Relaxed point defects in Ge5SiAs4 (C2/m)

Each is one defect in a periodic cell, named by the atoms that it adds and removes. Nearby atoms may have rearranged, and its site needn't be the most stable one. Unless it was free, the lattice is the bulk crystal's, which may come from another functional.

In in place of one Ge atom (As24Ge29InSi6, charge +1), relaxed in r2SCAN:
60
Lattice="0 11.4276 0 -11.1969 5.7138 0.0515 2.6898 5.7138 14.2399" pbc="T T T"
Ge -1.148 3.853 0.325
Ge -1.145 7.661 0.324
Ge -1.136 11.471 0.322
Ge -7.237 7.627 1.13
Ge -7.245 11.426 1.142
Ge -7.24 15.236 1.136
Ge -3.937 5.712 1.367
Ge -3.926 9.532 1.363
Ge -3.93 13.315 1.357
As -8.639 5.707 1.808
As -8.649 9.51 1.82
As -8.648 13.322 1.82
As -1.542 1.938 1.851
As -1.544 5.748 1.856
As -1.534 9.557 1.855
Si -5.079 3.79 2.155
Si -5.08 7.631 2.16
Si -5.096 11.423 2.186
Ge -5.316 7.609 4.539
Ge -5.284 15.247 4.534
Ge -5.226 11.43 4.58
As -6.773 17.13 5.089
As -2.808 11.404 5.28
As -2.884 15.234 5.348
As -2.928 7.577 5.366
As -6.642 9.539 5.368
As -6.625 13.331 5.369
Ge -3.128 9.53 6.835
Ge -3.096 13.292 6.829
Ge -3.056 5.679 6.861
Ge -5.457 9.567 7.516
Ge -5.431 13.331 7.507
In -5.828 17.185 7.509
As -1.905 9.528 8.94
As -1.869 13.323 8.937
As -1.893 5.733 8.981
As -5.721 11.457 9.022
As -5.722 7.772 9.122
As -5.662 15.137 9.096
Ge -3.305 7.644 9.739
Ge -3.294 11.436 9.722
Ge -3.254 15.219 9.738
Si -3.351 11.451 12.115
Si -3.339 15.262 12.126
Si -3.349 19.067 12.127
As -6.887 13.326 12.425
As -6.886 17.128 12.437
As -6.883 20.934 12.428
As 0.207 9.558 12.476
As 0.211 13.365 12.474
As 0.222 17.175 12.467
Ge -4.496 9.547 12.932
Ge -4.496 13.358 12.924
Ge -4.497 17.163 12.938
Ge -1.19 7.633 13.149
Ge -1.199 11.452 13.155
Ge -1.186 15.264 13.155
Ge -7.278 11.406 13.953
Ge -7.285 15.213 13.963
Ge -7.282 19.025 13.963

In in place of one Ge atom (As24Ge29InSi6, atomic moments summing to 0.6 μB), relaxed in r2SCAN:
60
Lattice="0 11.4276 0 -11.1969 5.7138 0.0515 2.6898 5.7138 14.2399" pbc="T T T"
Ge -1.169 3.841 0.3
Ge -1.169 7.647 0.298
Ge -1.159 11.457 0.302
Ge -7.254 7.611 1.149
Ge -7.255 15.224 1.147
Ge -7.259 11.416 1.158
Ge -3.958 5.702 1.33
Ge -3.949 9.522 1.327
Ge -3.95 13.308 1.328
As -1.566 1.928 1.826
As -8.656 5.691 1.836
As -1.57 5.737 1.827
As -8.668 9.499 1.836
As -1.565 9.545 1.827
As -8.668 13.311 1.832
Si -5.085 3.783 2.147
Si -5.084 7.621 2.149
Si -5.096 11.415 2.18
Ge -5.221 7.611 4.533
Ge -5.217 15.237 4.53
Ge -5.182 11.425 4.577
As -6.689 17.138 5.083
As -2.836 7.595 5.329
As -6.591 9.523 5.334
As -2.777 11.418 5.294
As -6.59 13.331 5.334
As -2.83 15.245 5.327
Ge -3.153 5.705 6.847
Ge -3.125 9.524 6.823
Ge -3.12 13.32 6.821
Ge -5.449 9.543 7.499
Ge -5.445 13.336 7.496
In -5.805 17.158 7.538
As -1.971 5.718 8.971
As -1.945 9.526 8.956
As -5.759 11.442 8.985
As -1.935 13.334 8.953
As -5.774 7.786 9.138
As -5.761 15.099 9.132
Ge -3.358 7.639 9.731
Ge -3.348 11.434 9.707
Ge -3.347 15.221 9.732
Si -3.382 11.443 12.102
Si -3.369 15.251 12.12
Si -3.373 19.059 12.12
As 0.195 9.548 12.44
As -6.898 13.305 12.447
As 0.198 13.352 12.436
As -6.892 17.113 12.445
As 0.205 17.164 12.439
As -6.897 20.924 12.444
Ge -4.512 9.538 12.943
Ge -4.512 13.347 12.944
Ge -4.507 17.154 12.953
Ge -1.206 7.627 13.123
Ge -1.217 11.441 13.121
Ge -1.202 15.249 13.123
Ge -7.292 11.393 13.976
Ge -7.298 15.204 13.971
Ge -7.298 19.012 13.969

In in place of one Ge atom (As24Ge29InSi6, charge -1), relaxed in r2SCAN:
60
Lattice="0 11.4276 0 -11.1969 5.7138 0.0515 2.6898 5.7138 14.2399" pbc="T T T"
Ge -1.136 3.837 0.223
Ge -1.134 7.669 0.229
Ge -1.184 11.456 0.284
Ge -7.289 11.415 1.136
Ge -7.264 7.616 1.163
Ge -7.267 15.21 1.163
Ge -3.989 9.513 1.362
Ge -3.989 13.314 1.357
In -3.811 5.695 1.525
As -1.579 1.948 1.788
As -8.681 5.689 1.809
As -1.239 5.748 1.766
As -8.711 9.493 1.774
As -1.577 9.536 1.801
As -8.722 13.306 1.776
Si -5.123 11.412 2.171
Si -5.158 7.67 2.253
Si -5.16 15.153 2.251
Ge -5.282 7.657 4.617
Ge -5.243 11.429 4.581
Ge -5.28 15.192 4.616
As -2.862 7.62 5.295
As -2.832 11.422 5.3
As -2.861 15.221 5.299
As -6.654 9.556 5.41
As -6.656 13.303 5.412
As -6.649 17.14 5.364
Ge -3.163 5.71 6.814
Ge -3.153 9.522 6.824
Ge -3.152 13.323 6.827
Ge -5.464 9.554 7.529
Ge -5.466 13.315 7.53
Ge -5.475 17.148 7.501
As -1.979 5.712 8.943
As -1.964 9.523 8.946
As -1.962 13.33 8.95
As -5.771 7.631 9.032
As -5.771 15.243 9.033
As -5.763 11.436 9.078
Ge -3.355 7.623 9.729
Ge -3.345 11.427 9.742
Ge -3.355 15.231 9.73
Si -3.293 11.438 12.122
Si -3.375 15.242 12.121
Si -3.377 19.063 12.119
As 0.2 9.53 12.382
As -6.838 13.279 12.399
As 0.207 13.381 12.386
As -6.885 17.12 12.381
As 0.16 17.163 12.441
As -6.837 20.957 12.39
Ge -4.514 17.152 12.932
Ge -4.471 9.561 12.957
Ge -4.47 13.315 12.956
Ge -1.217 7.646 13.136
Ge -1.217 15.231 13.142
Ge -1.157 11.445 13.153
Ge -7.306 11.396 13.939
Ge -7.289 15.182 13.883
Ge -7.289 19.047 13.882
